Computed properties of Hf8SbAs3 (Amm2)

This crystal was derived from Ti2As (I4/mmm; itself a constructed crystal) by replacing Ti by Hf, then replacing 25% of the As by Sb in an ordered pattern.

Structure relaxed by r2SCAN in the program VASP. Relaxed separately: PBEsol (GPAW) and the machine-learned potential PET-MAD-S 1.6.

Computing times, on virtual CPUs of a shared AMD EPYC server
Method | k-points | One run
r2SCAN (VASP) | 6×6×6 | not given
PBEsol (GPAW) | 6×6×6 | 5.8 min on 8 CPUs
PET-MAD-S 1.6 | n/a | under 1 s on 1 CPU
One run is the wall time to compute the 12-atom cell from scratch, at fixed geometry with those k-points, plus any analysis of its bands, orbitals and charges, which differs between methods.

The density of states is a broadened average over interpolated bands, and can be 20% or more from the value at the Fermi level itself.

The crystal is orthorhombic (Amm2). Its primitive cell in extended XYZ format, in Å:
12
Lattice="3.9567 3.9567 0 3.9571 -3.9571 0 1.9784 1.9784 -7.5446" pbc="T T T"
Hf 5.948 3.956 -7.508
Hf 5.923 0 -7.508
Hf 7.913 1.99 -7.508
Hf 3.957 1.966 -7.508
Hf 1.978 1.978 -4.944
Hf 5.935 1.978 -4.856
Hf 3.957 0 -2.715
Hf 3.957 3.957 -2.723
Sb 1.978 1.978 -2.107
As 5.935 1.978 -2.069
As 3.957 0 -5.45
As 3.957 3.957 -5.461

At 0 K, PET-MAD-S 1.6 finds a vibration that is very soft or unstable. Its r2SCAN energy of mixing from Hf2As and Hf2Sb in the I4/mmm structure is +25 meV/atom.

Property | Method and value
Formation energy (eV/atom) | r2SCAN gives −0.693, PBEsol gives −0.678, PET-MAD-S 1.6 gives −0.696
Volume per atom (Å³) | r2SCAN gives 19.69, PBEsol gives 19.40, PET-MAD-S 1.6 gives 19.71
Density of states within 0.4 eV of E_F (states/eV per atom) | r2SCAN gives 0.51, PBEsol gives 0.56

It has no band gap in r2SCAN, and the states at the Fermi level are mainly Hf d.